Relaxed surfaces of Ga2GeK (P4/nmm)

Miller indices refer to the conventional cell with roughly a = 4.4 Å, c = 18.5 Å. A slab's termination, or an adsorbate's site, needn't be the most stable one. Unless it was free, the lattice is the bulk crystal's, which may come from another functional.

A (102) slab (24 Ga, 12 Ge and 12 K atoms), relaxed in r2SCAN+rVV10 with the first 30 atoms held:
48
Lattice="4.429 0 0 0 20.5769 0 0 0 31.426" pbc="T T F"
Ga 3.322 14.063 12.109
Ga 3.322 9.542 12.406
Ge 1.107 19.844 12.413
Ga 1.107 15.334 12.715
Ga 3.322 0.549 13.024
K 3.322 6.151 13.242
K 1.107 11.923 13.541
K 3.322 17.792 13.887
K 1.107 2.986 14.186
Ga 1.107 8.589 14.405
Ga 3.322 14.381 14.714
Ge 3.322 9.87 15.016
Ga 1.107 20.172 15.023
Ga 1.107 15.651 15.32
Ge 3.322 0.913 15.651
Ge 1.107 6.318 15.775
Ga 3.322 12.157 16.106
Ga 3.322 7.635 16.404
Ge 1.107 17.938 16.41
Ga 1.107 13.427 16.712
Ga 3.322 19.219 17.021
K 3.322 4.245 17.24
K 1.107 10.016 17.539
K 3.322 15.885 17.885
K 1.107 1.08 18.184
Ga 1.107 6.682 18.402
Ga 3.322 12.474 18.711
Ge 3.322 7.964 19.014
Ga 1.107 18.266 19.02
Ga 1.107 13.745 19.317
Ge 1.107 10.102 7.935
Ga 3.322 11.181 8.507
K 3.322 7.79 9.201
K 1.107 13.889 9.308
Ga 1.107 10.462 10.505
Ga 3.322 16.336 10.8
Ge 3.322 11.8 11.032
Ga 1.107 17.549 11.29
Ge 1.107 8.181 11.813
Ge 3.322 19.627 19.613
Ga 3.322 10.259 20.136
Ge 1.107 16.008 20.394
Ga 1.107 11.471 20.626
Ga 3.322 17.346 20.921
K 3.322 13.919 22.118
K 1.107 20.018 22.225
Ga 1.107 16.627 22.919
Ge 3.322 17.706 23.491
